Relaxed structures from a DFT study of an O vacancy near the interface of amorphous HfO2 on amorphous In3GaZn2O8

They can include metastable forms and reference structures, such as a clean host or a free molecule. Learned potentials proposed many of the starting structures, and made any amorphous part.

A reaction's end (Ga10H2Hf40In30O159Zn20), relaxed in r2SCAN:
261
Lattice="11 0 0 0 11 0 0 0 26.6804" pbc="T T T"
O 4.346 5.754 0.332
In 1.72 9.261 0.256
O 5.062 0.028 0.513
Ga 0.842 4.092 0.746
O 3.465 8.266 0.73
In 9.631 1.843 0.941
O 10.52 5.409 0.931
Zn 5.058 1.889 1.078
O 0.395 7.805 1.136
O 7.009 5.307 1.427
Zn 6.901 7.393 1.415
O 7.424 9.661 1.473
O 8.848 7.343 1.574
In 9.61 9.384 1.797
O 0.581 2.62 1.912
In 4.867 9.508 1.939
O 0.694 10.23 1.902
In 1.887 0.969 1.969
O 1.942 5.052 1.999
In 3.658 6.512 2.116
Zn 7.223 0.436 2.245
O 3.566 2.183 2.416
Zn 5.911 4.123 2.427
In 8.881 5.282 2.354
Ga 0.727 6.46 2.404
O 9.24 0.412 2.463
O 6.423 2.283 2.502
O 9.146 3.213 2.767
O 5.391 7.614 2.763
O 3.133 10.426 2.917
Zn 3.027 3.808 3.324
O 2.111 7.342 3.298
O 4.607 5.022 3.468
O 5.791 10.714 3.511
O 10.509 5.936 3.683
In 1.538 9.258 3.671
Zn 4.257 0.868 3.809
O 10.259 9.085 3.908
Zn 7.74 2.461 3.956
In 10.999 3.406 3.977
O 0.697 1.303 4.251
O 7.894 5.623 4.259
In 9.954 0.143 4.486
In 5.788 6.565 4.657
In 9.26 7.372 4.732
O 1.849 3.976 4.82
O 8.004 0.694 4.903
O 7.299 8.082 4.892
In 6.646 9.938 5.278
O 3.525 1.401 5.459
O 9.796 3.686 5.64
O 3.852 6.922 5.647
O 7.058 3.106 5.68
O 1.863 9.328 5.72
Ga 8.086 4.666 5.885
In 1.559 1.165 6.2
In 2.611 5.3 6.24
O 4.751 9.753 6.276
O 6.32 5.509 6.386
O 10.661 0.047 6.487
Ga 3.38 8.499 6.468
O 9.903 7.923 6.645
Ga 4.284 0.458 6.866
In 7.624 1.398 6.903
Zn 5.5 3.593 6.885
Zn 0.332 9.181 6.917
O 7.47 10.331 7.173
O 5.589 1.594 7.435
O 3.837 4.274 7.514
O 8.849 5.347 7.471
O 0.995 5.6 7.508
In 10.588 3.982 7.627
O 2.757 0.329 7.85
O 0.85 2.266 7.887
O 9.071 2.283 8.029
Ga 9.081 7.087 8.028
Zn 6.29 6.063 8.189
O 2.902 8.108 8.202
In 10.326 0.583 8.534
O 7.451 7.55 8.785
O 0.591 9.804 8.77
O 6.357 4.079 8.862
Zn 1.59 6.73 8.96
In 7.03 9.696 9.084
Zn 2.115 1.92 9.329
Zn 5.432 1.294 9.463
In 2.771 9.815 9.466
In 4.298 4.416 9.593
O 10.152 7.129 9.582
O 4.976 10.371 9.573
O 7.312 1.07 9.709
In 8.019 3.201 9.7
O 10.029 4.119 9.735
O 9.102 9.928 9.719
O 5.182 6.398 9.823
O 3.972 2.406 9.859
O 2.619 5.569 10.232
Ga 10.719 8.922 10.173
O 10.411 1.148 10.513
O 1.429 7.95 10.59
O 2.28 0.429 10.679
Ga 9.859 5.682 10.701
In 6.825 7.024 11.027
In 3.661 7.167 11.146
O 6.635 9.053 11.121
O 1.629 2.913 11.171
In 8.579 0.452 11.293
O 8.112 5.479 11.287
H 8.786 8.323 11.531
O 3.551 9.157 11.558
Ga 5.166 10.106 11.605
O 8.469 2.725 11.722
In 10.598 2.924 11.666
Zn 0.8 0.306 11.886
In 3.489 1.878 11.911
O 10.846 9.595 11.945
H 8.977 7.741 11.962
O 4.052 4.038 12.078
In 2.022 4.729 12.117
O 10.857 5.113 12.136
O 5.332 0.903 12.195
O 5.32 6.75 12.559
In 1.284 8.28 12.755
Zn 8.015 4.21 12.909
O 7.771 10.798 12.98
O 2.58 6.575 13.125
O 10.781 1.392 13.175
Ga 4.941 5.079 13.278
O 2.532 0.914 13.531
O 10.692 7.299 13.685
O 5.178 9.843 13.666
O 6.372 4.106 13.831
O 1.213 3.872 13.936
O 7.742 7.556 13.942
Zn 5.931 8.065 13.995
In 9.278 9.036 14.08
Hf 6.309 0.483 14.179
Zn 3.347 10.318 14.315
O 9.151 4.537 14.431
Hf 10.951 5.491 14.388
Hf 1.146 1.962 14.73
O 2.177 8.737 14.652
Zn 9.808 0.484 14.763
O 4.25 5.289 14.996
O 5.129 1.972 15.133
Hf 3.122 7.006 15.349
O 8.012 0.707 15.354
O 0.612 0.038 15.534
Zn 8.198 6.615 15.52
O 10.419 2.42 15.663
O 4.891 7.979 15.66
Hf 5.742 3.916 15.813
O 1.473 5.907 15.813
O 2.459 2.343 16.23
O 9.974 5.937 16.238
O 5.89 10.778 16.191
O 3.18 10.644 16.289
Hf 9.237 3.826 16.448
O 6.836 5.504 16.414
O 7.397 2.898 16.5
Hf 1.41 9.718 16.737
Hf 4.315 1.183 16.858
O 7.637 7.971 17.009
Hf 5.805 8.951 17.19
Hf 7.746 0.953 17.299
O 2.518 7.817 17.282
O 4.554 3.471 17.393
O 10.813 8.292 17.373
O 0.152 4.128 17.589
Hf 0.624 6.396 17.632
O 9.454 10.72 17.631
Hf 2.057 3.328 17.902
O 9.245 2.121 18.218
O 8.634 4.698 18.216
O 5.913 1.295 18.322
Hf 9.034 8.832 18.303
Hf 7.065 6.041 18.362
O 5.312 7.413 18.445
O 4.486 9.921 18.539
O 7.215 10.039 18.532
O 1.307 10.661 18.514
O 3.352 1.868 18.685
O 2.177 5.204 18.717
O 0.898 2.151 19.112
Hf 10.477 0.595 19.207
Hf 5.224 3.015 19.448
Hf 10.055 3.706 19.422
O 5.989 4.826 19.373
Hf 3.619 8.166 19.388
O 10.681 5.897 19.504
O 8.348 7.229 19.483
O 1.503 7.749 19.762
O 10.014 9.515 19.97
Hf 5.9 10.721 20.036
Hf 2.493 0.688 20.11
O 6.824 2.44 20.5
Hf 1.528 5.801 20.632
O 4.514 1.058 20.743
O 9.812 1.963 20.685
O 8.719 4.524 20.736
O 3.632 6.585 20.659
O 2.719 9.732 20.764
O 5.082 9.053 20.922
O 0.618 0.212 21.008
O 0.485 4.007 21.035
O 4.274 3.703 21.143
Hf 9.293 6.374 21.128
Hf 0.696 9.099 21.184
O 7.32 10.679 21.404
O 2.289 1.943 21.733
O 0.095 6.999 21.884
Hf 7.49 3.489 21.979
Hf 0.299 2.162 22.072
O 8.02 7.628 22.091
Hf 4.397 5.506 22.217
O 6.412 5.21 22.389
O 2.257 5.649 22.535
Hf 3.897 9.151 22.596
Hf 4.145 2.163 22.652
Hf 8.197 9.539 22.669
O 1.953 8.578 22.831
O 10.213 9.417 22.793
O 4.19 0.046 23.124
O 8.866 5.391 23.087
O 6.19 2.372 23.254
O 8.904 2.62 23.263
O 4.791 7.379 23.282
O 4.035 4.067 23.629
O 0.603 0.683 23.724
O 0.436 3.263 23.813
Hf 7.265 6.594 23.8
Hf 1.348 6.876 23.819
O 7.269 8.655 24.274
O 8.614 10.929 24.261
Hf 9.729 4.217 24.532
O 3.215 1.852 24.567
Hf 7.525 1.715 24.671
Hf 10.51 10.259 24.685
O 6.134 0.199 24.923
O 10.934 5.916 24.912
O 3.736 9.212 24.868
O 5.761 5.807 25.003
O 2.8 6.313 25.057
O 0.58 8.511 25.243
Hf 4.126 0.133 25.262
Hf 1.173 1.909 25.261
O 8.052 3.516 25.484
O 8.403 6.274 25.502
Hf 3.864 4.326 25.598
Hf 4.483 7.39 25.587
Hf 7.286 9.901 26.075
O 10.842 0.582 26.196
O 10.604 3.144 26.2
O 9.29 9.157 26.217
O 2.175 3.518 26.287
Zn 6.776 4.701 26.298
O 5.302 3.165 26.358
Hf 10.031 7.122 26.354
O 2.382 0.32 26.511
O 7.925 0.976 26.646
O 6.027 8.313 26.57

A reaction's end (Ga10H2Hf40In30O159Zn20), relaxed in r2SCAN:
261
Lattice="11 0 0 0 11 0 0 0 26.6804" pbc="T T T"
O 4.351 5.739 0.33
In 1.728 9.251 0.254
O 5.071 0.011 0.505
Ga 0.847 4.088 0.737
O 3.475 8.261 0.723
In 9.629 1.841 0.945
O 10.514 5.397 0.909
Zn 5.078 1.879 1.069
O 0.404 7.792 1.125
O 7.007 5.301 1.428
Zn 6.909 7.39 1.419
O 7.419 9.657 1.475
O 8.856 7.343 1.588
In 9.616 9.393 1.783
O 0.592 2.618 1.91
In 4.872 9.507 1.947
O 0.705 10.219 1.891
In 1.889 0.957 1.968
O 1.946 5.057 1.976
In 3.661 6.51 2.109
Zn 7.225 0.429 2.256
In 8.887 5.262 2.335
O 3.578 2.163 2.399
Ga 0.733 6.458 2.399
O 9.237 0.41 2.469
O 6.427 2.282 2.506
Zn 5.925 4.125 2.458
O 9.146 3.198 2.756
O 5.39 7.611 2.755
O 3.136 10.415 2.921
Zn 3.031 3.797 3.274
O 2.114 7.34 3.295
O 4.6 5.024 3.473
O 5.793 10.717 3.523
O 10.509 5.922 3.661
In 1.54 9.255 3.686
Zn 4.253 0.865 3.813
O 10.269 9.094 3.878
Zn 7.748 2.447 3.966
In 0.003 3.384 3.97
O 0.698 1.275 4.249
O 7.887 5.623 4.235
In 9.947 0.133 4.5
In 9.24 7.382 4.65
In 5.78 6.585 4.658
O 1.867 3.939 4.775
O 8.01 0.705 4.936
O 7.287 8.104 4.86
In 6.646 9.955 5.3
O 3.516 1.359 5.47
O 9.798 3.669 5.623
O 7.056 3.111 5.682
O 3.85 6.932 5.654
O 1.854 9.324 5.743
Ga 8.091 4.662 5.857
In 1.557 1.151 6.206
In 2.635 5.273 6.176
O 4.755 9.726 6.317
O 6.323 5.533 6.377
O 10.661 0.045 6.502
O 9.875 7.958 6.537
Ga 3.362 8.488 6.503
Ga 4.28 0.434 6.888
Zn 5.503 3.607 6.879
In 7.637 1.431 6.957
Zn 0.317 9.173 6.952
O 7.486 10.35 7.181
O 5.58 1.595 7.408
O 1.024 5.554 7.407
O 3.826 4.262 7.5
O 8.829 5.317 7.452
In 10.61 3.99 7.626
O 2.753 0.323 7.879
O 0.865 2.257 7.896
Ga 9.123 7.068 7.922
O 9.098 2.347 8.059
Zn 6.335 6.067 8.195
O 2.846 8.103 8.238
In 10.34 0.596 8.537
O 6.319 4.096 8.822
O 7.532 7.539 8.794
O 0.558 9.798 8.82
Zn 1.497 6.723 8.903
In 7.047 9.689 9.071
O 10.439 7.084 9.225
Zn 2.131 1.931 9.342
Zn 5.444 1.337 9.427
In 2.723 9.824 9.494
O 4.991 10.402 9.55
O 7.322 1.163 9.638
In 4.272 4.46 9.569
In 8.059 3.4 9.695
O 9.091 9.952 9.739
O 10.125 4.251 9.755
O 5.193 6.438 9.843
O 3.985 2.434 9.882
O 2.587 5.635 10.223
Ga 10.632 8.833 10.191
O 10.422 1.186 10.498
O 2.277 0.445 10.728
Ga 9.881 5.91 10.72
O 1.38 8.05 10.727
O 8.076 5.313 11.043
In 6.867 7.028 11.014
In 3.635 7.207 11.143
O 6.702 9.131 11.128
In 8.525 0.566 11.226
O 1.653 2.942 11.175
H 9.718 7.493 11.331
O 3.592 9.19 11.526
Ga 5.187 10.138 11.548
In 10.606 3.016 11.576
O 8.484 2.729 11.703
Zn 0.732 0.342 11.841
In 3.541 1.895 11.925
O 4.044 4.083 12.076
In 2.011 4.759 12.117
O 10.681 9.646 12.053
O 5.436 0.907 12.203
O 10.859 5.195 12.168
H 7.924 7.273 12.529
O 5.294 6.805 12.597
Zn 8.039 4.252 12.837
In 1.199 8.321 12.823
O 8.059 10.765 13.032
O 10.794 1.483 13.13
In 8.928 8.753 13.061
O 2.497 6.594 13.178
Ga 4.937 5.113 13.275
O 2.578 0.981 13.561
O 5.176 9.858 13.646
O 6.403 4.171 13.782
O 10.554 7.465 13.835
O 1.202 3.905 13.954
Zn 5.877 8.053 14.022
Hf 6.345 0.409 14.225
Zn 3.356 10.348 14.318
O 9.17 4.586 14.382
Hf 10.933 5.567 14.363
Zn 9.733 0.708 14.647
O 7.662 8.326 14.645
Hf 1.147 2.009 14.696
O 2.17 8.772 14.656
O 4.27 5.301 15.006
O 5.204 1.95 15.075
Hf 3.091 7.001 15.343
O 8.046 0.493 15.411
O 0.439 10.951 15.38
O 10.392 2.443 15.645
Zn 8.298 6.849 15.639
O 4.832 7.989 15.686
Hf 5.816 3.927 15.768
O 1.44 5.92 15.818
O 2.438 2.385 16.215
O 9.961 5.965 16.244
O 5.809 10.766 16.173
O 3.076 10.731 16.273
O 7.454 2.836 16.405
Hf 9.22 3.887 16.422
O 6.962 5.479 16.372
Hf 1.331 9.753 16.674
Hf 4.323 1.218 16.825
O 7.602 7.888 17.227
Hf 5.809 8.932 17.189
Hf 7.78 0.939 17.334
O 4.64 3.423 17.328
O 2.446 7.838 17.266
O 10.757 8.296 17.393
O 0.123 4.131 17.579
Hf 0.621 6.432 17.652
O 9.472 10.695 17.68
Hf 2.01 3.335 17.898
O 8.619 4.668 18.225
O 5.922 1.291 18.304
O 9.232 2.099 18.252
Hf 7.085 6.034 18.371
O 5.258 7.392 18.418
Hf 9.024 8.829 18.39
O 4.487 9.909 18.512
O 7.217 10.063 18.52
O 1.276 10.685 18.476
O 3.346 1.895 18.663
O 2.176 5.201 18.709
O 0.881 2.161 19.119
Hf 10.475 0.585 19.236
O 5.951 4.83 19.349
Hf 5.223 3.012 19.428
Hf 10.051 3.695 19.43
Hf 3.595 8.164 19.36
O 10.677 5.882 19.51
O 8.344 7.187 19.556
O 1.477 7.74 19.747
O 9.997 9.51 20.036
Hf 5.892 10.717 20.029
Hf 2.493 0.688 20.085
O 6.813 2.438 20.496
Hf 1.527 5.795 20.637
O 4.505 1.051 20.72
O 9.816 1.958 20.712
O 8.717 4.503 20.741
O 3.615 6.598 20.659
O 2.715 9.728 20.739
O 5.08 9.047 20.9
O 0.633 0.203 21.008
O 0.484 4.007 21.043
O 4.273 3.697 21.132
Hf 9.303 6.346 21.167
Hf 0.706 9.09 21.202
O 7.318 10.661 21.39
O 2.294 1.938 21.715
O 0.11 6.992 21.894
Hf 7.484 3.478 21.984
Hf 0.312 2.157 22.08
O 8.043 7.622 22.12
Hf 4.4 5.497 22.201
O 6.414 5.205 22.381
O 2.263 5.641 22.536
Hf 4.147 2.157 22.642
Hf 3.911 9.138 22.583
Hf 8.207 9.539 22.672
O 1.969 8.571 22.827
O 10.225 9.411 22.808
O 4.197 0.036 23.109
O 8.856 5.373 23.099
O 6.187 2.363 23.253
O 8.895 2.616 23.279
O 4.81 7.37 23.274
O 4.039 4.061 23.617
O 0.605 0.679 23.727
O 0.439 3.257 23.816
Hf 7.256 6.595 23.805
Hf 1.355 6.87 23.823
O 7.265 8.662 24.272
O 8.616 10.931 24.261
Hf 9.73 4.205 24.541
O 3.216 1.842 24.55
Hf 7.521 1.716 24.682
Hf 10.509 10.256 24.694
O 6.135 0.195 24.918
O 10.931 5.913 24.904
O 3.749 9.202 24.858
O 5.756 5.789 25
O 2.806 6.306 25.055
O 0.585 8.507 25.24
Hf 4.13 0.125 25.251
Hf 1.181 1.899 25.266
O 8.06 3.512 25.506
O 8.397 6.283 25.504
Hf 3.875 4.315 25.588
Hf 4.488 7.383 25.588
Hf 7.28 9.897 26.076
O 10.847 0.577 26.205
O 10.612 3.131 26.199
O 9.29 9.155 26.219
O 5.311 3.14 26.332
O 2.184 3.511 26.281
Zn 6.771 4.694 26.303
Hf 10.032 7.116 26.351
O 2.389 0.314 26.501
O 7.925 0.968 26.649
O 6.04 8.293 26.564

A reaction's end (Ga10H2Hf40In30O159Zn20), relaxed in HSE06:
261
Lattice="11 0 0 0 11 0 0 0 26.6804" pbc="T T T"
O 4.348 5.798 0.33
In 1.724 9.259 0.264
O 5.042 0.061 0.538
O 3.481 8.299 0.719
Ga 0.843 4.094 0.758
In 9.652 1.844 0.946
O 10.526 5.417 0.933
Zn 5.051 1.916 1.11
O 0.41 7.809 1.127
O 7.042 5.333 1.426
Zn 6.91 7.42 1.421
O 7.441 9.68 1.458
O 8.864 7.369 1.561
In 9.614 9.406 1.793
In 1.903 0.969 1.93
O 0.6 2.611 1.912
In 4.856 9.534 1.944
O 0.699 10.237 1.898
O 1.948 5.073 1.987
In 3.67 6.542 2.112
Zn 7.223 0.451 2.237
O 3.553 2.191 2.436
Zn 5.931 4.157 2.416
In 8.9 5.304 2.364
Ga 0.738 6.474 2.401
O 9.243 0.428 2.462
O 6.447 2.315 2.499
O 9.18 3.243 2.78
O 5.388 7.647 2.76
O 3.117 10.434 2.909
Zn 3.03 3.844 3.316
O 2.123 7.376 3.261
O 4.619 5.055 3.447
O 5.779 10.736 3.506
O 10.503 5.999 3.668
In 1.531 9.27 3.667
Zn 4.224 0.868 3.82
O 10.251 9.117 3.896
Zn 7.757 2.482 3.958
In 0.008 3.404 3.999
O 0.654 1.333 4.292
O 7.907 5.655 4.265
In 9.939 0.156 4.491
In 5.783 6.59 4.664
In 9.244 7.409 4.707
O 1.848 4.033 4.805
O 8.004 0.715 4.907
O 7.286 8.117 4.862
In 6.628 9.962 5.266
O 3.476 1.371 5.468
O 9.82 3.747 5.649
O 3.837 6.918 5.646
O 7.076 3.137 5.68
O 1.848 9.305 5.708
Ga 8.094 4.694 5.89
In 1.532 1.151 6.217
In 2.602 5.306 6.265
O 4.731 9.752 6.257
O 6.328 5.548 6.382
O 10.651 0.032 6.487
Ga 3.366 8.493 6.462
O 9.899 7.901 6.615
Ga 4.257 0.443 6.87
In 7.608 1.433 6.908
Zn 5.506 3.625 6.885
Zn 0.32 9.171 6.917
O 7.427 10.372 7.146
O 5.562 1.605 7.375
O 3.851 4.325 7.536
O 8.83 5.333 7.502
In 10.601 3.989 7.632
O 1.016 5.595 7.552
O 2.731 0.324 7.855
O 0.851 2.265 7.883
O 9.071 2.292 8.022
Ga 9.069 7.085 8
Zn 6.313 6.06 8.215
O 2.893 8.114 8.2
In 10.312 0.584 8.514
O 7.443 7.596 8.721
O 6.342 4.053 8.813
O 0.565 9.787 8.777
Zn 1.618 6.738 9.011
In 6.994 9.711 9.032
Zn 2.131 1.909 9.332
Zn 5.422 1.329 9.396
In 2.742 9.803 9.458
O 4.938 10.415 9.499
In 4.341 4.438 9.605
O 10.107 7.11 9.561
O 7.296 1.137 9.659
In 8.033 3.28 9.691
O 10.09 4.105 9.729
O 9.074 9.963 9.657
O 3.981 2.433 9.883
O 5.322 6.379 9.938
Ga 10.644 8.898 10.148
O 2.71 5.635 10.274
O 10.435 1.106 10.488
O 1.328 7.972 10.625
O 2.3 0.409 10.705
Ga 9.815 5.67 10.698
In 7.052 7.098 11.035
O 1.66 2.917 11.144
O 8.056 5.224 11.124
O 6.628 9.193 11.07
In 8.524 0.478 11.21
In 3.811 7.148 11.225
O 3.569 9.127 11.471
Ga 5.124 10.149 11.527
In 10.637 2.903 11.594
O 8.525 2.627 11.673
Zn 0.767 0.261 11.836
In 3.526 1.872 11.922
O 10.718 9.555 11.975
O 4.068 4.038 12.093
In 2.046 4.713 12.095
O 10.882 5.128 12.1
O 5.394 0.888 12.21
O 5.43 6.752 12.641
In 1.191 8.201 12.747
In 8.823 8.556 12.794
Zn 8.025 4.029 12.876
O 8.083 10.762 13.043
O 10.803 1.39 13.123
O 2.573 6.545 13.11
Ga 4.984 5.056 13.283
O 2.563 0.926 13.529
H 7.771 6.293 13.566
O 5.157 9.832 13.631
O 10.55 7.309 13.69
O 6.372 3.999 13.808
O 1.197 3.805 13.887
H 7.435 5.78 13.993
Zn 5.897 8.064 14.069
Hf 6.347 0.367 14.218
Hf 10.932 5.447 14.308
Zn 3.324 10.294 14.299
O 9.26 4.341 14.355
O 7.729 8.34 14.548
Zn 9.705 0.532 14.579
O 2.165 8.704 14.561
Hf 1.12 1.91 14.703
O 4.298 5.272 14.995
O 5.207 1.894 15.119
Hf 3.077 6.97 15.302
O 8.026 0.501 15.422
O 0.433 10.856 15.36
O 10.418 2.327 15.688
O 1.446 5.828 15.733
Zn 8.37 6.934 15.654
O 4.816 7.956 15.704
Hf 5.802 3.892 15.804
O 2.432 2.305 16.209
O 9.961 5.905 16.157
O 5.806 10.717 16.177
O 6.953 5.47 16.345
O 3.07 10.658 16.267
Hf 9.254 3.797 16.407
O 7.447 2.825 16.455
Hf 1.326 9.695 16.689
Hf 4.307 1.16 16.827
O 2.33 7.779 17.145
O 7.601 7.891 17.213
Hf 5.79 8.91 17.204
Hf 7.781 0.923 17.337
O 4.579 3.389 17.331
O 10.71 8.241 17.397
O 0.147 4.113 17.551
Hf 0.609 6.371 17.56
O 9.462 10.686 17.706
Hf 2.048 3.311 17.868
O 9.251 2.099 18.243
O 8.673 4.682 18.188
O 5.918 1.267 18.314
Hf 7.118 6.001 18.332
Hf 9.021 8.819 18.417
O 5.269 7.389 18.451
O 4.488 9.902 18.537
O 7.206 10.043 18.534
O 1.27 10.663 18.481
O 3.351 1.869 18.67
O 2.171 5.189 18.674
O 0.902 2.163 19.109
Hf 10.491 0.591 19.227
O 5.983 4.776 19.271
Hf 5.224 2.986 19.433
Hf 10.079 3.701 19.413
O 10.716 5.903 19.487
O 8.348 7.172 19.547
Hf 3.691 8.174 19.494
O 1.581 7.773 19.805
O 10.017 9.499 20.047
Hf 5.896 10.727 20.029
Hf 2.491 0.7 20.103
O 6.817 2.417 20.501
Hf 1.557 5.806 20.604
O 4.507 1.052 20.732
O 9.835 1.974 20.698
O 8.723 4.505 20.713
O 3.666 6.525 20.659
O 2.733 9.772 20.807
O 5.069 9.032 20.926
O 0.633 0.22 21.006
O 0.489 4.022 21.031
Hf 9.33 6.34 21.145
O 4.326 3.696 21.16
Hf 0.728 9.1 21.212
O 7.309 10.628 21.394
O 2.304 1.955 21.724
O 0.133 7.002 21.878
Hf 7.496 3.481 21.969
Hf 0.318 2.179 22.074
O 8.08 7.614 22.117
Hf 4.409 5.497 22.248
O 6.432 5.213 22.386
O 2.269 5.645 22.523
Hf 3.906 9.174 22.639
Hf 4.161 2.166 22.657
Hf 8.233 9.529 22.666
O 10.248 9.414 22.817
O 1.978 8.579 22.853
O 4.224 0.067 23.14
O 8.88 5.368 23.073
O 6.205 2.37 23.257
O 8.901 2.627 23.27
O 4.801 7.393 23.281
O 4.045 4.057 23.647
O 0.609 0.7 23.724
O 0.43 3.272 23.818
Hf 7.29 6.59 23.797
Hf 1.361 6.866 23.809
O 7.301 8.653 24.266
O 8.63 10.922 24.254
Hf 9.725 4.231 24.55
O 3.217 1.849 24.575
Hf 7.548 1.716 24.668
Hf 10.532 10.266 24.693
O 10.952 5.924 24.914
O 3.765 9.232 24.862
O 6.152 0.209 24.95
O 5.773 5.823 25.001
O 2.827 6.319 25.039
Hf 4.142 0.15 25.281
Hf 1.177 1.927 25.256
O 0.603 8.521 25.25
O 8.046 3.518 25.481
O 8.44 6.252 25.479
Hf 3.855 4.36 25.61
Hf 4.504 7.41 25.587
Hf 7.321 9.904 26.064
O 10.859 0.6 26.193
O 10.604 3.152 26.21
O 9.318 9.165 26.215
O 2.171 3.535 26.285
Zn 6.778 4.707 26.303
O 5.277 3.219 26.413
Hf 10.049 7.129 26.361
O 2.384 0.312 26.511
O 7.962 0.982 26.634
O 6.051 8.331 26.554
